Computed properties of TaMoRh2 (P4/mmm)

This crystal was built from TaRh (P4/mmm; itself a constructed crystal) by making a 1 + 1 superlattice of Ta and Mo (001) planes.

The geometry is from r2SCAN (VASP, 450 eV cutoff) under symmetry constraints. Single-point runs followed with the hybrid HSE06 (VASP) and RPA@r2SCAN (VASP). Values from PBEsol (VASP) follow a separate relaxation.

Computing times, on virtual CPUs of a shared AMD EPYC server
Method | k-points | One run
r2SCAN (VASP) | 14×14×5 | not given
r2SCAN (GPAW) | 14×14×5 | 3.5 min on 4 CPUs
PBEsol (VASP) | 14×14×5 | not given
MS2 (GPAW) | 14×14×5 | 2.8 min on 4 CPUs
M11-L (VASP) | 14×14×5 | not given
HSE06 (VASP) | 14×14×6 | not given
RPA@r2SCAN (VASP) | n/a | not given
One run is the wall time to compute the 4-atom cell from scratch, at fixed geometry with those k-points, plus any analysis of its bands, orbitals and charges, which differs between methods. HSE06 (VASP) takes its exact exchange from every second k-point along each axis. The RPA's time for a cell covers about twenty starts of its program, on the primitive cell and several k-meshes, which count as one run.

The RPA's numerical error is about 5 meV per atom in a crystal with a clear gap and 15 in one without, or at times three times that, so it doesn't resolve smaller differences. HSE06 tends to make a metal's bands too wide and its moments too large, so a GGA is often nearer to measurement. The density of states is a broadened average over interpolated bands, and can be 20% or more from the value at the Fermi level itself.

Property | Method and value
Formation energy (eV/atom) | r2SCAN gives −0.324, PBEsol gives −0.323, RPA@r2SCAN gives −0.321
Volume per atom (Å³) | r2SCAN gives 15.10, PBEsol gives 14.81
Bulk modulus (GPa) | PBEsol gives 278
Density of states within 0.4 eV of E_F (states/eV per atom) | r2SCAN gives 0.68, HSE06 gives 0.55, PBEsol gives 0.71
Shear modulus (GPa) | PBEsol gives 121
Debye temperature from elasticity (K) | PBEsol gives 406

It has no band gap in r2SCAN, and the states at the Fermi level are mainly Rh d, Mo d and Ta d. It has none in HSE06 either. The machine-learned potential SevenNet-l3i5 disagrees on the shear modulus, giving 57 GPa.

At 0 K, PBEsol finds no imaginary vibration at the zone centre, though the machine-learned potential SevenNet-l3i5 finds it unstable, with imaginary vibration in a supercell of 64 atoms (down to 60i cm⁻¹).

The crystal is tetragonal (P4/mmm). Its primitive cell in POSCAR format:
TaMoRh2
1.0
2.7888 0 0
0 2.7888 0
0 0 7.7653
Rh Mo Ta
2 1 1
Direct
0.5 0.5 0.2444
0.5 0.5 0.7556
0 0 0
0 0 0.5